Relaxed structures: Fm-3m Pt(100) on Pm-3m SrTiO3(100)

10 cells of Pt(100) on 5 of SrTiO3(100), with [021] along [012]; the film is strained by −0.9% and −0.9% in the plane and +1.4% along its normal. The learned potential PET-MAD placed the film on the substrate, for up to three pairs of terminations. DFT then relaxed up to 6 Å on each side of the interface, with the rest of the substrate held and the rest of the film rigid, and the same atoms of each slab alone.

The interface (O75Pt60Sr25Ti25), relaxed in r2SCAN+rVV10:
185
Lattice="3.902 7.804 0 -7.804 3.902 0 0 0 43.2" pbc="T T F"
O -1.954 1.948 6.735
O -5.856 5.85 6.735
O -1.954 5.85 6.735
O 1.948 5.85 6.735
O -1.954 9.752 6.735
Sr -7.8 3.904 6.943
Sr -3.898 3.904 6.943
Sr 0.004 3.904 6.943
Sr -3.898 7.806 6.943
Sr 0.004 7.806 6.943
Ti -1.95 1.952 8.635
Ti -5.852 5.854 8.635
Ti -1.95 5.854 8.635
Ti 1.952 5.854 8.635
Ti -1.95 9.756 8.635
O -0.001 1.949 8.681
O -5.854 3.9 8.68
O -1.952 3.9 8.68
O 1.95 3.9 8.68
O -3.903 5.851 8.681
O -0.001 5.851 8.681
O -1.952 7.802 8.68
O 1.95 7.802 8.68
O -3.903 9.753 8.681
O -0.001 9.753 8.681
O -1.952 1.949 10.646
O -5.854 5.851 10.646
O -1.952 5.851 10.646
O 1.95 5.851 10.646
O -1.952 9.753 10.646
Sr -7.802 3.903 10.689
Sr -3.9 3.903 10.689
Sr 0.002 3.903 10.689
Sr -3.9 7.805 10.689
Sr 0.002 7.805 10.689
O -3.902 1.951 12.581
Ti -1.951 1.951 12.581
O 0 1.951 12.581
O -5.853 3.902 12.581
O -1.951 3.902 12.581
O 1.951 3.902 12.581
Ti -5.853 5.853 12.581
O -3.902 5.853 12.581
Ti -1.951 5.853 12.581
O 0 5.853 12.581
Ti 1.951 5.853 12.581
O -1.951 7.804 12.581
O 1.951 7.804 12.581
O -3.902 9.755 12.581
Ti -1.951 9.755 12.581
Sr 0 0 14.532
O -1.951 1.951 14.532
Sr -3.902 3.902 14.532
Sr 0 3.902 14.532
O -5.853 5.853 14.532
O -1.951 5.853 14.532
O 1.951 5.853 14.532
Sr -3.902 7.804 14.532
Sr 0 7.804 14.532
O -1.951 9.755 14.532
O -3.902 1.951 16.483
Ti -1.951 1.951 16.483
O 0 1.951 16.483
O -5.853 3.902 16.483
O -1.951 3.902 16.483
O 1.951 3.902 16.483
Ti -5.853 5.853 16.483
O -3.902 5.853 16.483
Ti -1.951 5.853 16.483
O 0 5.853 16.483
Ti 1.951 5.853 16.483
O -1.951 7.804 16.483
O 1.951 7.804 16.483
O -3.902 9.755 16.483
Ti -1.951 9.755 16.483
Sr 0 0 18.434
O -1.951 1.951 18.434
Sr -3.902 3.902 18.434
Sr 0 3.902 18.434
O -5.853 5.853 18.434
O -1.951 5.853 18.434
O 1.951 5.853 18.434
Sr -3.902 7.804 18.434
Sr 0 7.804 18.434
O -1.951 9.755 18.434
O -3.911 1.956 20.328
O -1.924 3.911 20.306
O 1.936 3.906 20.301
O -3.896 5.855 20.315
O -3.889 9.76 20.321
Ti -1.964 1.959 20.384
O -5.845 3.916 20.419
Ti -1.974 5.832 20.372
Ti 1.949 5.824 20.384
Ti -5.848 5.856 20.384
O -1.95 7.789 20.384
O 1.948 7.812 20.446
Ti -1.957 9.744 20.355
O 0.003 1.94 20.459
O 0.008 5.869 20.47
O -2.118 2.14 22.323
O 2.143 5.695 22.335
O -5.676 6.016 22.332
Sr -3.887 7.789 22.345
Sr -0.027 7.847 22.302
O -1.962 9.702 22.304
Sr -3.906 11.627 22.296
Sr -3.916 3.908 22.354
Sr 0.002 3.894 22.358
O -2.112 5.747 22.357
O 0.005 1.888 23.92
O -5.863 3.899 23.937
O 0.013 5.924 23.939
O 1.935 7.821 23.928
O -2.007 7.799 24.109
Ti -1.851 1.853 24.212
Ti -5.912 5.711 24.224
Ti 1.839 5.898 24.234
Ti -1.963 9.732 24.214
Ti -1.916 5.895 24.258
O -3.913 1.983 24.375
O -1.762 3.918 24.416
O 1.887 3.903 24.401
O -3.888 9.846 24.433
O -3.892 5.684 24.478
Pt 1.417 4.036 26.415
Pt -1.336 4.317 26.416
Pt -4.125 4.858 26.434
Pt -0.497 9.851 26.428
Pt -3.348 10.279 26.439
Pt -0.969 7.073 26.641
Pt -6.821 5.223 26.686
Pt 1.767 6.751 26.737
Pt -3.675 7.546 26.75
Pt -1.701 1.601 26.767
Pt -5.576 3.595 28.441
Pt -2.915 3.259 28.544
Pt 0.202 5.501 28.531
Pt -0.164 2.877 28.596
Pt -2.499 5.919 28.591
Pt -5.245 6.343 28.613
Pt 3.418 7.859 28.649
Pt 0.576 8.304 28.641
Pt -2.099 8.742 28.559
Pt -4.856 9.065 28.623
Pt -1.719 1.669 30.563
Pt 1.384 4.003 30.586
Pt -1.339 4.397 30.569
Pt -4.058 4.772 30.554
Pt -6.771 5.172 30.563
Pt 1.789 6.723 30.565
Pt -0.944 7.12 30.563
Pt -3.669 7.518 30.556
Pt -0.557 9.869 30.556
Pt -3.255 10.249 30.578
Pt -0.158 2.833 32.538
Pt -2.889 3.223 32.538
Pt -5.621 3.613 32.538
Pt 0.232 5.564 32.538
Pt -2.499 5.955 32.538
Pt -5.23 6.345 32.538
Pt 3.354 7.906 32.538
Pt 0.623 8.296 32.538
Pt -2.109 8.686 32.538
Pt -4.84 9.076 32.538
Pt -1.718 1.662 34.525
Pt 1.403 4.003 34.525
Pt -1.328 4.394 34.525
Pt -4.06 4.784 34.525
Pt -6.791 5.174 34.525
Pt 1.793 6.735 34.525
Pt -0.938 7.125 34.525
Pt -3.669 7.515 34.525
Pt -0.548 9.857 34.525
Pt -3.279 10.247 34.525
Pt -0.157 2.835 36.462
Pt -2.888 3.225 36.462
Pt -5.619 3.615 36.462
Pt 0.234 5.566 36.462
Pt -2.498 5.956 36.462
Pt -5.229 6.347 36.462
Pt 3.355 7.907 36.462
Pt 0.624 8.298 36.462
Pt -2.108 8.688 36.462
Pt -4.839 9.078 36.462

The strained slab of Fm-3m Pt(100) alone (Pt60), relaxed in r2SCAN+rVV10:
60
Lattice="3.902 7.804 0 -7.804 3.902 0 0 0 23.04" pbc="T T F"
Pt -1.708 1.663 6.629
Pt 1.414 4.004 6.629
Pt -1.317 4.394 6.629
Pt -4.048 4.784 6.629
Pt -6.78 5.174 6.629
Pt 1.804 6.736 6.629
Pt -0.927 7.125 6.629
Pt -3.658 7.516 6.629
Pt -0.536 9.857 6.629
Pt -3.268 10.247 6.629
Pt -0.147 2.832 8.566
Pt -2.878 3.222 8.567
Pt -5.61 3.613 8.566
Pt 0.243 5.564 8.567
Pt -2.488 5.954 8.567
Pt -5.22 6.344 8.566
Pt 3.365 7.905 8.566
Pt 0.633 8.295 8.567
Pt -2.098 8.685 8.566
Pt -4.83 9.075 8.566
Pt -1.709 1.66 10.539
Pt 1.413 4.001 10.539
Pt -1.319 4.391 10.539
Pt -4.05 4.782 10.539
Pt -6.781 5.172 10.539
Pt 1.803 6.732 10.539
Pt -0.929 7.123 10.539
Pt -3.66 7.513 10.539
Pt -0.538 9.854 10.539
Pt -3.27 10.244 10.539
Pt -0.148 2.83 12.51
Pt -2.88 3.22 12.51
Pt -5.611 3.61 12.51
Pt 0.242 5.561 12.51
Pt -2.49 5.951 12.51
Pt -5.221 6.341 12.51
Pt 3.363 7.902 12.51
Pt 0.632 8.292 12.51
Pt -2.099 8.683 12.51
Pt -4.831 9.073 12.51
Pt -1.709 1.659 14.497
Pt 1.413 4 14.497
Pt -1.319 4.39 14.497
Pt -4.05 4.78 14.497
Pt -6.782 5.171 14.497
Pt 1.803 6.731 14.497
Pt -0.929 7.122 14.497
Pt -3.66 7.512 14.497
Pt -0.538 9.853 14.497
Pt -3.27 10.243 14.497
Pt -0.147 2.831 16.434
Pt -2.878 3.221 16.434
Pt -5.61 3.612 16.434
Pt 0.243 5.563 16.434
Pt -2.488 5.953 16.434
Pt -5.22 6.343 16.434
Pt 3.365 7.904 16.434
Pt 0.633 8.294 16.434
Pt -2.098 8.684 16.434
Pt -4.83 9.075 16.434

The interface (O75Pt60Sr25Ti25), relaxed in r2SCAN+rVV10:
185
Lattice="3.902 7.804 0 -7.804 3.902 0 0 0 43.2" pbc="T T F"
O -5.815 3.936 6.648
O -1.913 3.936 6.648
O -5.815 7.838 6.648
O -1.913 7.838 6.648
O 1.989 7.838 6.648
Ti -2.012 1.905 6.742
O -3.856 1.979 6.654
O 0.046 1.979 6.654
Ti -5.914 5.807 6.742
Ti -2.012 5.807 6.742
Ti 1.89 5.807 6.742
O -3.856 5.881 6.654
O 0.046 5.881 6.654
Ti -2.012 9.709 6.742
O -3.856 9.783 6.654
Sr -3.937 3.886 8.482
Sr -0.035 3.886 8.482
Sr -3.937 7.788 8.482
Sr -0.035 7.788 8.482
Sr 3.867 7.788 8.482
O -1.932 1.957 8.582
O -5.834 5.859 8.582
O -1.932 5.859 8.582
O 1.97 5.859 8.582
O -1.932 9.761 8.582
O -3.88 1.952 10.533
O 0.022 1.952 10.533
O -5.825 3.902 10.534
O -1.923 3.902 10.534
O -3.88 5.854 10.533
O 0.022 5.854 10.533
O -5.825 7.804 10.534
O -1.923 7.804 10.534
O 1.979 7.804 10.534
O -3.88 9.755 10.533
Ti -1.994 1.948 10.55
Ti -5.896 5.85 10.55
Ti -1.994 5.85 10.55
Ti 1.908 5.85 10.55
Ti -1.994 9.752 10.55
Sr 0 0 12.472
O -1.951 1.951 12.472
Sr -3.902 3.902 12.472
Sr 0 3.902 12.472
O -5.853 5.853 12.472
O -1.951 5.853 12.472
O 1.951 5.853 12.472
Sr -3.902 7.804 12.472
Sr 0 7.804 12.472
O -1.951 9.755 12.472
O -3.902 1.951 14.423
Ti -1.951 1.951 14.423
O 0 1.951 14.423
O -5.853 3.902 14.423
O -1.951 3.902 14.423
O 1.951 3.902 14.423
Ti -5.853 5.853 14.423
O -3.902 5.853 14.423
Ti -1.951 5.853 14.423
O 0 5.853 14.423
Ti 1.951 5.853 14.423
O -1.951 7.804 14.423
O 1.951 7.804 14.423
O -3.902 9.755 14.423
Ti -1.951 9.755 14.423
Sr 0 0 16.374
O -1.951 1.951 16.374
Sr -3.902 3.902 16.374
Sr 0 3.902 16.374
O -5.853 5.853 16.374
O -1.951 5.853 16.374
O 1.951 5.853 16.374
Sr -3.902 7.804 16.374
Sr 0 7.804 16.374
O -1.951 9.755 16.374
O -3.902 1.951 18.325
Ti -1.951 1.951 18.325
O 0 1.951 18.325
O -5.853 3.902 18.325
O -1.951 3.902 18.325
O 1.951 3.902 18.325
Ti -5.853 5.853 18.325
O -3.902 5.853 18.325
Ti -1.951 5.853 18.325
O 0 5.853 18.325
Ti 1.951 5.853 18.325
O -1.951 7.804 18.325
O 1.951 7.804 18.325
O -3.902 9.755 18.325
Ti -1.951 9.755 18.325
Sr -7.79 3.915 20.249
Sr -3.916 3.917 20.249
Sr 0.012 3.888 20.249
O -5.853 5.853 20.229
Sr -3.917 7.791 20.249
Sr -0.001 7.804 20.232
O -1.956 1.967 20.28
O -1.944 5.837 20.279
O 1.967 5.859 20.279
O -1.967 9.749 20.28
Ti -1.938 1.943 22.228
O -3.893 1.959 22.19
O -0.014 1.959 22.183
O -5.859 3.888 22.183
O 1.959 3.917 22.182
O -3.887 5.846 22.182
O -0.007 5.846 22.191
Ti 1.94 5.838 22.228
Ti -1.968 5.862 22.228
O -1.958 7.812 22.19
O 1.96 7.796 22.191
Ti -1.945 9.77 22.228
O -1.95 3.902 22.293
Ti -5.856 5.853 22.276
O -3.901 9.755 22.294
Sr -0.001 7.806 23.879
Sr -3.891 3.925 24.05
Sr -0.015 3.881 24.051
O -5.85 5.854 24.074
Sr -3.927 7.817 24.051
Sr -3.882 11.693 24.05
O -1.923 1.853 24.211
O 1.854 5.825 24.21
O -1.98 5.951 24.21
O -1.851 9.783 24.211
Pt -2.289 1.316 26.206
Pt 1.315 6.196 26.205
Pt -1.61 6.491 26.205
Pt -1.314 9.418 26.207
Pt 0.786 3.509 26.935
Pt -1.95 3.904 26.862
Pt -4.686 4.3 26.935
Pt -7.407 4.689 26.934
Pt -4.296 7.021 26.935
Pt -3.902 9.757 26.862
Pt 0 7.803 27.977
Pt -3.542 2.557 28.627
Pt -0.359 5.248 28.631
Pt 2.557 7.447 28.629
Pt -2.556 8.165 28.629
Pt -0.851 2.326 28.742
Pt 2.325 4.755 28.743
Pt -3.05 5.481 28.743
Pt -2.324 10.856 28.742
Pt -5.852 5.855 28.844
Pt 1.154 6.293 30.643
Pt -1.513 6.652 30.643
Pt 1.513 8.959 30.642
Pt -1.153 9.318 30.642
Pt 0.345 0.771 30.679
Pt 0.77 3.559 30.679
Pt -1.951 3.903 30.656
Pt -4.671 4.248 30.679
Pt -4.246 7.036 30.679
Pt -3.901 9.757 30.656
Pt -0.78 2.343 32.64
Pt -3.511 2.733 32.64
Pt -6.243 3.123 32.64
Pt 2.342 4.684 32.64
Pt -0.39 5.074 32.64
Pt -3.121 5.464 32.64
Pt -5.853 5.854 32.64
Pt 2.732 7.415 32.64
Pt 0 7.805 32.64
Pt -2.731 8.196 32.64
Pt 0.391 0.782 34.627
Pt -2.341 1.172 34.627
Pt 0.781 3.513 34.627
Pt -1.95 3.903 34.627
Pt -4.682 4.293 34.627
Pt 1.171 6.244 34.627
Pt -1.56 6.635 34.627
Pt -4.292 7.025 34.627
Pt -1.17 9.366 34.627
Pt -3.901 9.756 34.627
Pt -0.779 2.344 36.564
Pt -3.51 2.735 36.564
Pt -6.242 3.125 36.564
Pt 2.343 4.686 36.564
Pt -0.389 5.076 36.564
Pt -3.12 5.466 36.564
Pt -5.851 5.856 36.564
Pt 2.733 7.417 36.564
Pt 0.002 7.807 36.564
Pt -2.73 8.197 36.564
